Relaxed structures: In0.3125Ga0.6875As/In0.3125Al0.6875As0.125P0.875 on In0.25Ga0.75As(001)

Each layer is strained to the substrate's lattice, and an alloy is one quasirandom cell.

Bulk In0.3125Al0.6875As0.125P0.875, strained in its (001) plane (11 Al, 2 As, 5 In and 14 P atoms), relaxed in r2SCAN+rVV10:
32
Lattice="8.1459 0 0 0 8.1459 0 0 0 10.9161" pbc="T T T"
Al 4.098 4.09 0.608
Al 8.129 4.084 0.605
Al 4.093 8.13 0.609
In 8.131 8.136 0.591
P 2.026 4.069 1.834
P 2.133 0.01 1.943
P 6.13 4.169 1.92
P 6.019 8.057 2.028
In 2.027 2.073 3.409
In 6.114 2.077 3.394
In 1.989 6.08 3.38
Al 6.15 6.077 3.363
As 4.174 5.989 4.791
P 8.134 2.04 4.941
P 4.076 2.151 4.877
P 8.035 6.102 4.855
In 4.123 0.018 6.226
Al 8.122 4.083 6.212
Al 8.084 8.132 6.189
Al 4.087 4.047 6.253
P 2.037 4.077 7.519
P 6.104 4.065 7.547
As 1.927 8.141 7.633
P 6.216 0.002 7.66
Al 2.035 2.111 8.914
Al 6.118 2.068 8.885
Al 2.042 6.035 8.899
Al 6.112 6.074 8.873
P 8.142 5.991 10.13
P 4.096 2.044 10.219
P 8.131 2.154 10.158
P 4.084 6.103 10.192

A superlattice of the two layers (15 Al, 27 As, 15 Ga, 18 In and 21 P atoms), relaxed in r2SCAN:
96
Lattice="8.1459 0 0 0 8.1459 0 0 0 33.8344" pbc="T T T"
In 4.058 0.002 0.835
In 0.01 4.109 0.776
In 0.014 8.102 0.766
Ga 4.064 4.069 0.877
As 6.042 4.152 2.284
As 2.101 4.083 2.358
As 2.017 8.138 2.433
As 6.13 8.057 2.354
Ga 6.1 6.09 3.749
In 6.115 2.05 3.793
Ga 2.039 2.052 3.783
Ga 2.047 6.095 3.786
As 8.126 6.092 5.146
As 4.095 6.106 5.158
As 0.097 2.043 5.27
As 3.982 2.034 5.263
Ga 4.075 4.103 6.577
Ga 8.145 4.105 6.585
Ga 4.074 8.111 6.579
Ga 8.145 8.105 6.586
As 2.039 4.173 7.919
As 2.048 8.04 7.938
As 6.095 0 7.995
As 6.107 4.072 7.976
In 2.052 2.045 9.398
Ga 6.094 2.051 9.393
Ga 2.051 6.094 9.382
Ga 6.096 6.096 9.384
As 0.015 6.109 10.721
As 8.047 2.031 10.836
As 4.059 6.032 10.785
As 4.17 2.124 10.901
Ga 4.075 4.116 12.312
In 0.013 4.108 12.37
In 0.013 8.105 12.378
In 4.072 8.114 12.352
As 5.993 4.194 13.794
As 2.166 4.069 13.859
As 6.103 8.031 13.929
As 2.056 0.015 13.988
Ga 2.102 2.076 15.337
In 6.059 2.078 15.292
Ga 2.089 6.081 15.293
Ga 6.06 6.072 15.331
As 0.01 5.993 16.604
As 0.083 2.153 16.701
As 4.064 6.11 16.772
As 4.008 2.037 16.887
Al 0.012 4.103 18.131
In 0.001 8.118 18.107
Al 4.07 4.11 18.196
Al 4.075 8.111 18.215
P 2.009 4.097 19.41
P 6.145 4.178 19.435
P 2.111 8.14 19.517
P 6.04 8.054 19.562
In 2.015 2.077 20.944
In 6.122 2.085 20.911
Al 6.161 6.076 20.889
In 1.978 6.087 20.962
As 4.187 5.987 22.315
P 4.08 2.154 22.387
P 8.02 6.101 22.397
P 8.127 2.043 22.467
In 4.124 0.02 23.731
Al 8.116 4.081 23.728
Al 8.077 8.135 23.702
Al 4.089 4.044 23.766
P 2.032 4.077 25.014
P 6.105 4.064 25.048
As 1.924 8.141 25.126
P 6.216 0.004 25.159
Al 2.026 2.11 26.396
Al 6.122 2.067 26.366
Al 2.033 6.035 26.384
Al 6.116 6.076 26.355
P 8.125 2.151 27.641
P 8.137 5.994 27.622
P 4.084 6.102 27.643
P 4.096 2.043 27.664
Al 4.102 4.085 28.949
Al 4.092 8.133 28.949
Al 8.117 4.079 28.998
In 8.122 8.14 28.997
P 2.048 4.057 30.166
P 2.16 0.022 30.289
P 6.096 4.16 30.292
P 5.979 8.06 30.395
In 2.042 6.073 31.68
Al 6.1 6.077 31.713
In 2.088 2.083 31.752
In 6.06 2.073 31.771
P 8.059 6.104 33.042
P 0.01 2.035 33.175
As 4.147 5.992 33.203
P 4.065 2.155 33.334
